Relaxed structures from a DFT study of these cases:
- Cu in place of one Ni atom 0.2 Å below the Al/Ni-terminated NiAl(110) surface
- Cu in place of one Ni atom 2.1 Å below the Al/Ni-terminated NiAl(110) surface
- Cu in place of one Ni atom 4.2 Å below the Al/Ni-terminated NiAl(110) surface

They can include metastable forms, forms that only their symmetry keeps from distorting, and reference structures, such as a clean host or a free molecule. Many lattices were held, and may come from another functional. Learned potentials proposed many of the starting structures, and made any amorphous part.

A slab (36 Al, 1 Cu and 35 Ni atoms), relaxed in rev-vdW-DF2 with the first 24 atoms held:
72
Lattice="8.6358 0 0 -2.8786 8.1419 0 0 0 23.7" pbc="T T F"
Ni 0 0 5.5
Al 6.237 0.678 5.5
Ni 3.838 1.357 5.5
Al 1.439 2.035 5.5
Ni -0.96 2.714 5.5
Al 5.277 3.392 5.5
Ni 2.879 4.071 5.5
Al 0.48 4.75 5.5
Ni -1.919 5.428 5.5
Al 4.318 6.106 5.5
Ni 1.919 6.785 5.5
Al -0.48 7.463 5.5
Al 4.318 0 7.535
Ni 1.919 0.678 7.535
Al -0.48 1.357 7.535
Ni 5.757 2.035 7.535
Al 3.358 2.714 7.535
Ni 0.959 3.392 7.535
Al -1.439 4.071 7.535
Ni 4.798 4.75 7.535
Al 2.399 5.428 7.535
Ni 0 6.106 7.535
Al -2.399 6.785 7.535
Ni 3.838 7.463 7.535
Ni 0 -0.001 9.564
Al 6.237 0.679 9.567
Ni 3.838 1.356 9.562
Al 1.439 2.036 9.567
Ni -0.959 2.715 9.563
Al 5.277 3.392 9.567
Ni 2.878 4.072 9.564
Al 0.479 4.751 9.572
Ni -1.919 5.427 9.565
Al 4.318 6.106 9.565
Ni 1.919 6.785 9.565
Al -0.479 7.462 9.572
Al 4.32 0 11.6
Ni 1.918 0.683 11.605
Al -0.479 1.358 11.6
Ni 5.757 2.036 11.602
Al 3.357 2.713 11.6
Ni 0.96 3.388 11.605
Al 7.195 4.071 11.6
Ni 4.79 4.749 11.598
Al 2.398 5.429 11.601
Ni 0 6.106 11.624
Al -2.398 6.783 11.601
Ni 3.845 7.464 11.598
Ni 0.002 0 13.623
Al 6.239 0.681 13.631
Ni 3.832 1.352 13.621
Ni -0.955 2.719 13.621
Al 5.274 3.39 13.631
Ni 2.875 4.071 13.623
Al 0.481 4.748 13.645
Ni -1.913 5.428 13.624
Al 4.317 6.107 13.636
Ni 1.912 6.785 13.623
Al -0.483 7.465 13.645
Al 1.439 2.035 13.655
Ni 1.923 0.657 15.579
Ni 5.756 2.036 15.562
Ni 0.954 3.414 15.578
Ni 4.818 4.739 15.562
Ni 3.816 7.474 15.562
Cu -0.001 6.107 15.738
Al 4.338 0.041 15.762
Al -0.479 1.358 15.763
Al 3.355 2.713 15.763
Al 7.174 4.03 15.762
Al 2.453 5.415 15.758
Al 6.181 6.799 15.758

A slab (36 Al, 1 Cu and 35 Ni atoms), relaxed in rev-vdW-DF2 with the first 24 atoms held:
72
Lattice="8.6358 0 0 -2.8786 8.1419 0 0 0 23.7" pbc="T T F"
Ni 0 0 5.5
Al 6.237 0.678 5.5
Ni 3.838 1.357 5.5
Al 1.439 2.035 5.5
Ni -0.96 2.714 5.5
Al 5.277 3.392 5.5
Ni 2.879 4.071 5.5
Al 0.48 4.75 5.5
Ni -1.919 5.428 5.5
Al 4.318 6.106 5.5
Ni 1.919 6.785 5.5
Al -0.48 7.463 5.5
Al 4.318 0 7.535
Ni 1.919 0.678 7.535
Al -0.48 1.357 7.535
Ni 5.757 2.035 7.535
Al 3.358 2.714 7.535
Ni 0.959 3.392 7.535
Al -1.439 4.071 7.535
Ni 4.798 4.75 7.535
Al 2.399 5.428 7.535
Ni 0 6.106 7.535
Al -2.399 6.785 7.535
Ni 3.838 7.463 7.535
Ni 0 0 9.564
Al 6.238 0.679 9.569
Ni 3.841 1.351 9.553
Al 1.439 2.035 9.569
Ni 7.674 2.715 9.563
Al 5.277 3.392 9.57
Ni 2.879 4.071 9.569
Al 0.48 4.75 9.57
Ni -1.917 5.427 9.563
Al 4.318 6.107 9.569
Ni 1.917 6.791 9.553
Al -0.481 7.463 9.569
Al 4.318 0 11.601
Ni 1.921 0.676 11.607
Al -0.479 1.356 11.598
Ni 5.759 2.033 11.61
Al 3.365 2.699 11.582
Ni 0.959 3.392 11.609
Al -1.439 4.071 11.601
Ni 4.798 4.75 11.609
Al 2.393 5.443 11.582
Ni -0.001 6.109 11.61
Al -2.399 6.786 11.598
Ni 3.836 7.466 11.607
Ni 0 0 13.625
Al 6.237 0.678 13.647
Ni 3.84 1.356 13.624
Al 1.427 2.01 13.645
Ni -0.945 2.707 13.623
Al 5.311 3.383 13.647
Al 0.447 4.759 13.647
Ni 6.702 5.435 13.623
Al 4.33 6.133 13.645
Ni 1.918 6.786 13.624
Al -0.479 7.464 13.647
Cu 2.879 4.071 13.669
Ni 1.922 0.68 15.579
Ni 5.761 2.033 15.58
Ni 0.97 3.393 15.575
Ni 4.788 4.749 15.574
Ni -0.003 6.109 15.58
Ni 3.836 7.463 15.579
Al 4.318 0 15.771
Al 8.156 1.355 15.772
Al 3.369 2.696 15.841
Al -1.439 4.071 15.764
Al 2.389 5.446 15.841
Al -2.398 6.788 15.772

A slab (36 Al, 1 Cu and 35 Ni atoms), relaxed in rev-vdW-DF2 with the first 24 atoms held:
72
Lattice="8.6358 0 0 -2.8786 8.1419 0 0 0 23.7" pbc="T T F"
Ni 0 0 5.5
Al 6.237 0.678 5.5
Ni 3.838 1.357 5.5
Al 1.439 2.035 5.5
Ni -0.96 2.714 5.5
Al 5.277 3.392 5.5
Ni 2.879 4.071 5.5
Al 0.48 4.75 5.5
Ni -1.919 5.428 5.5
Al 4.318 6.106 5.5
Ni 1.919 6.785 5.5
Al -0.48 7.463 5.5
Al 4.318 0 7.535
Ni 1.919 0.678 7.535
Al -0.48 1.357 7.535
Ni 5.757 2.035 7.535
Al 3.358 2.714 7.535
Ni 0.959 3.392 7.535
Al -1.439 4.071 7.535
Ni 4.798 4.75 7.535
Al 2.399 5.428 7.535
Ni 0 6.106 7.535
Al -2.399 6.785 7.535
Ni 3.838 7.463 7.535
Al 5.285 3.377 9.55
Al 4.311 6.122 9.55
Ni 8.633 0.002 9.564
Al 6.237 0.679 9.572
Ni 3.842 1.354 9.564
Al 1.441 2.034 9.568
Ni -0.956 2.711 9.566
Ni 2.88 4.071 9.567
Al 0.48 4.75 9.569
Ni -1.92 5.428 9.567
Ni 1.917 6.787 9.567
Al -0.481 7.465 9.568
Al 4.319 0 11.604
Ni 1.92 0.678 11.612
Al -0.478 1.357 11.603
Ni 5.762 2.034 11.614
Al 3.349 2.688 11.604
Ni 0.976 3.388 11.611
Al -1.407 4.06 11.603
Cu 4.799 4.748 11.619
Al 2.368 5.439 11.603
Ni -0.015 6.111 11.611
Al -2.388 6.81 11.604
Ni 3.835 7.465 11.615
Ni 0.001 0.005 13.625
Ni 3.841 1.352 13.626
Ni -0.955 2.71 13.624
Ni 2.886 4.074 13.619
Al 0.481 4.749 13.649
Ni 6.713 5.425 13.619
Ni 1.918 6.788 13.624
Al 6.239 0.678 13.655
Al 1.443 2.037 13.652
Al 5.287 3.371 13.682
Al 4.311 6.128 13.681
Al -0.48 7.462 13.652
Ni 1.921 0.679 15.575
Ni 5.764 2.019 15.598
Ni 0.96 3.396 15.575
Ni 4.8 4.75 15.578
Ni 0.003 6.104 15.575
Ni 3.836 7.48 15.598
Al -0.472 1.361 15.774
Al 3.359 2.716 15.766
Al -1.438 4.072 15.768
Al 2.401 5.428 15.769
Al -2.395 6.784 15.767
Al 1.434 8.139 15.774
